Relaxed surfaces of Zr23S32 (P1)

Miller indices refer to the conventional cell with roughly a = 7.3 Å, b = 7.3 Å, c = 20.8 Å, alpha = 90.3°, beta = 90.1°, gamma = 90.2°. A slab's termination, or an adsorbate's site, needn't be the most stable one. Unless it was free, the lattice is the bulk crystal's, which may come from another functional.

A (001) slab with C added as an adsorbate (1 C, 32 S and 23 Zr atoms), relaxed in RPBE with the first 42 atoms held:
56
Lattice="7.3806 0 0 0.124 7.3873 0 0 0 33.5413" pbc="T T F"
S 5.784 5.796 5.931
S 1.893 1.972 6.139
S 5.613 2.015 6.127
S 2.002 5.687 6.132
Zr 0.036 0.138 6.622
Zr 3.741 0.163 6.561
Zr 0.117 3.85 6.564
Zr 1.85 1.913 8.809
Zr 5.655 1.905 8.789
Zr 1.891 5.739 8.794
S 3.767 0.045 9.021
S 3.715 3.762 9.03
S 7.397 3.864 9.032
S 7.349 0.077 9.153
S 5.544 1.906 11.502
S 1.879 5.62 11.513
S 1.865 1.951 11.596
S 5.677 5.702 11.566
Zr 3.776 7.347 11.615
Zr 7.284 3.787 11.669
Zr 3.831 3.873 11.697
S 3.651 0.074 14.183
S 3.683 3.737 14.206
S 7.414 3.767 14.193
Zr 5.526 5.547 14.219
S 7.318 0.066 14.334
Zr 1.7 1.795 14.322
Zr 3.85 3.996 16.719
Zr 3.73 7.285 16.723
S 5.424 1.905 16.83
Zr 7.353 3.605 16.751
S 1.811 5.569 16.839
Zr 0.077 0.27 16.906
S 2.018 1.994 16.859
S 5.751 5.687 16.882
S 3.637 3.711 19.343
S 3.745 0.068 19.415
Zr 1.662 1.772 19.415
S 7.412 3.809 19.384
S 7.296 7.305 19.454
Zr 5.653 1.924 19.561
Zr 1.922 5.769 19.569
Zr 0.033 0.19 21.985
S 1.857 1.947 21.958
S 5.541 2.083 22.112
S 1.938 5.601 22.086
S 5.662 5.717 22.093
Zr 3.708 0.138 22.178
C 3.73 0.053 24.354
Zr 2.177 5.964 24.457
Zr 5.374 1.964 24.588
Zr 5.574 5.708 24.572
S 7.366 0.187 24.718
S 3.68 3.977 25.001
S 7.136 3.828 25.111
S 4.168 0.145 26.099

A (001) slab with C added as an adsorbate (1 C, 32 S and 23 Zr atoms), relaxed in RPBE with the first 42 atoms held:
56
Lattice="7.3806 0 0 0.124 7.3873 0 0 0 33.5413" pbc="T T F"
S 5.784 5.796 5.931
S 1.893 1.972 6.139
S 5.613 2.015 6.127
S 2.002 5.687 6.132
Zr 0.036 0.138 6.622
Zr 3.741 0.163 6.561
Zr 0.117 3.85 6.564
Zr 1.85 1.913 8.809
Zr 5.655 1.905 8.789
Zr 1.891 5.739 8.794
S 3.767 0.045 9.021
S 3.715 3.762 9.03
S 7.397 3.864 9.032
S 7.349 0.077 9.153
S 5.544 1.906 11.502
S 1.879 5.62 11.513
S 1.865 1.951 11.596
S 5.677 5.702 11.566
Zr 3.776 7.347 11.615
Zr 7.284 3.787 11.669
Zr 3.831 3.873 11.697
S 3.651 0.074 14.183
S 3.683 3.737 14.206
S 7.414 3.767 14.193
Zr 5.526 5.547 14.219
S 7.318 0.066 14.334
Zr 1.7 1.795 14.322
Zr 3.85 3.996 16.719
Zr 3.73 7.285 16.723
S 5.424 1.905 16.83
Zr 7.353 3.605 16.751
S 1.811 5.569 16.839
Zr 0.077 0.27 16.906
S 2.018 1.994 16.859
S 5.751 5.687 16.882
S 3.637 3.711 19.343
S 3.745 0.068 19.415
Zr 1.662 1.772 19.415
S 7.412 3.809 19.384
S 7.296 7.305 19.454
Zr 5.653 1.924 19.561
Zr 1.922 5.769 19.569
Zr 3.622 0.127 22.046
Zr 7.377 0.167 22.002
S 1.846 1.937 21.984
S 5.52 2.065 22.09
S 1.936 5.585 22.087
S 5.632 5.759 22.104
C 3.99 4.064 24.319
Zr 5.325 2.336 24.535
Zr 2.271 5.41 24.53
Zr 5.661 5.666 24.609
S 7.316 0.128 24.707
S 3.649 0.18 24.748
S 7.411 3.853 25
S 4.069 4.257 26.195

A (001) slab (32 S and 23 Zr atoms), relaxed in RPBE with the first 42 atoms held:
55
Lattice="7.3806 0 0 0.124 7.3873 0 0 0 33.5413" pbc="T T F"
S 5.784 5.796 5.931
S 1.893 1.972 6.139
S 5.613 2.015 6.127
S 2.002 5.687 6.132
Zr 0.036 0.138 6.622
Zr 3.741 0.163 6.561
Zr 0.117 3.85 6.564
Zr 1.85 1.913 8.809
Zr 5.655 1.905 8.789
Zr 1.891 5.739 8.794
S 3.767 0.045 9.021
S 3.715 3.762 9.03
S 7.397 3.864 9.032
S 7.349 0.077 9.153
S 5.544 1.906 11.502
S 1.879 5.62 11.513
S 1.865 1.951 11.596
S 5.677 5.702 11.566
Zr 3.776 7.347 11.615
Zr 7.284 3.787 11.669
Zr 3.831 3.873 11.697
S 3.651 0.074 14.183
S 3.683 3.737 14.206
S 7.414 3.767 14.193
Zr 5.526 5.547 14.219
S 7.318 0.066 14.334
Zr 1.7 1.795 14.322
Zr 3.85 3.996 16.719
Zr 3.73 7.285 16.723
S 5.424 1.905 16.83
Zr 7.353 3.605 16.751
S 1.811 5.569 16.839
Zr 0.077 0.27 16.906
S 2.018 1.994 16.859
S 5.751 5.687 16.882
S 3.637 3.711 19.343
S 3.745 0.068 19.415
Zr 1.662 1.772 19.415
S 7.412 3.809 19.384
S 7.296 7.305 19.454
Zr 5.653 1.924 19.561
Zr 1.922 5.769 19.569
Zr 0.025 0.181 21.987
S 1.843 1.971 21.999
S 5.625 5.726 22.026
Zr 3.603 0.151 22.078
S 5.529 2.082 22.064
S 1.941 5.593 22.06
Zr 5.619 5.679 24.426
Zr 5.583 2.079 24.485
Zr 2.015 5.722 24.47
S 7.361 0.146 24.744
S 3.711 0.211 24.767
S 7.393 3.939 25.036
S 3.834 3.948 25.081

A (001) slab with N added as an adsorbate (1 N, 32 S and 23 Zr atoms), relaxed in RPBE with the first 42 atoms held:
56
Lattice="7.3806 0 0 0.124 7.3873 0 0 0 33.5413" pbc="T T F"
S 5.784 5.796 5.931
S 1.893 1.972 6.139
S 5.613 2.015 6.127
S 2.002 5.687 6.132
Zr 0.036 0.138 6.622
Zr 3.741 0.163 6.561
Zr 0.117 3.85 6.564
Zr 1.85 1.913 8.809
Zr 5.655 1.905 8.789
Zr 1.891 5.739 8.794
S 3.767 0.045 9.021
S 3.715 3.762 9.03
S 7.397 3.864 9.032
S 7.349 0.077 9.153
S 5.544 1.906 11.502
S 1.879 5.62 11.513
S 1.865 1.951 11.596
S 5.677 5.702 11.566
Zr 3.776 7.347 11.615
Zr 7.284 3.787 11.669
Zr 3.831 3.873 11.697
S 3.651 0.074 14.183
S 3.683 3.737 14.206
S 7.414 3.767 14.193
Zr 5.526 5.547 14.219
S 7.318 0.066 14.334
Zr 1.7 1.795 14.322
Zr 3.85 3.996 16.719
Zr 3.73 7.285 16.723
S 5.424 1.905 16.83
Zr 7.353 3.605 16.751
S 1.811 5.569 16.839
Zr 0.077 0.27 16.906
S 2.018 1.994 16.859
S 5.751 5.687 16.882
S 3.637 3.711 19.343
S 3.745 0.068 19.415
Zr 1.662 1.772 19.415
S 7.412 3.809 19.384
S 7.296 7.305 19.454
Zr 5.653 1.924 19.561
Zr 1.922 5.769 19.569
S 1.85 1.94 21.914
Zr 3.686 0.111 21.995
Zr 7.362 0.178 21.966
S 5.518 2.043 22.155
S 1.942 5.59 22.169
S 5.65 5.855 22.578
S 0.208 0.537 24.536
S 3.459 0.546 24.521
Zr 1.936 5.876 24.603
Zr 5.556 2.21 25.209
Zr 5.635 6.418 25.272
S 3.868 4.494 25.591
S 7.379 4.487 25.565
N 5.518 0.761 26.406

A (001) slab with N added as an adsorbate (1 N, 32 S and 23 Zr atoms), relaxed in RPBE with the first 41 atoms held:
56
Lattice="7.3806 0 0 0.124 7.3873 0 0 0 33.5413" pbc="T T F"
S 3.842 3.947 5.955
S 7.403 3.941 5.998
S 7.37 0.145 6.3
S 3.721 0.212 6.275
Zr 5.591 2.08 6.556
Zr 2.027 5.723 6.572
Zr 5.627 5.675 6.613
Zr 3.61 0.148 8.961
S 1.848 1.968 9.044
S 5.532 2.081 8.976
S 1.945 5.592 8.982
S 5.629 5.725 9.014
Zr 0.029 0.18 9.054
Zr 5.653 1.924 11.48
Zr 1.922 5.769 11.472
S 3.745 0.068 11.626
Zr 1.662 1.772 11.627
S 7.296 7.305 11.587
S 3.637 3.711 11.698
S 7.412 3.809 11.657
Zr 0.077 0.27 14.135
S 5.424 1.905 14.211
S 2.018 1.994 14.182
S 1.811 5.569 14.203
S 5.751 5.687 14.159
Zr 7.353 3.605 14.29
Zr 3.85 3.996 14.322
Zr 3.73 7.285 14.319
S 7.318 0.066 16.707
Zr 1.7 1.795 16.719
S 3.683 3.737 16.836
S 7.414 3.767 16.849
Zr 5.526 5.547 16.822
S 3.651 0.074 16.858
Zr 3.831 3.873 19.344
S 1.865 1.951 19.446
Zr 7.284 3.787 19.372
Zr 3.776 7.347 19.426
S 5.544 1.906 19.539
S 1.879 5.62 19.529
S 5.677 5.702 19.475
S 3.694 3.766 21.991
S 7.146 4.012 22.014
S 3.587 0.171 22.086
Zr 1.621 2.126 22.06
Zr 1.792 5.476 22.068
Zr 5.685 2.006 22.246
S 7.377 0.116 22.411
Zr 7.408 3.874 24.477
S 1.974 2.178 24.568
S 2.106 5.52 24.565
S 5.694 1.92 24.948
Zr 0.372 0.122 25.235
Zr 3.465 0.114 25.362
S 5.975 5.812 25.609
N 1.959 0.165 26.519
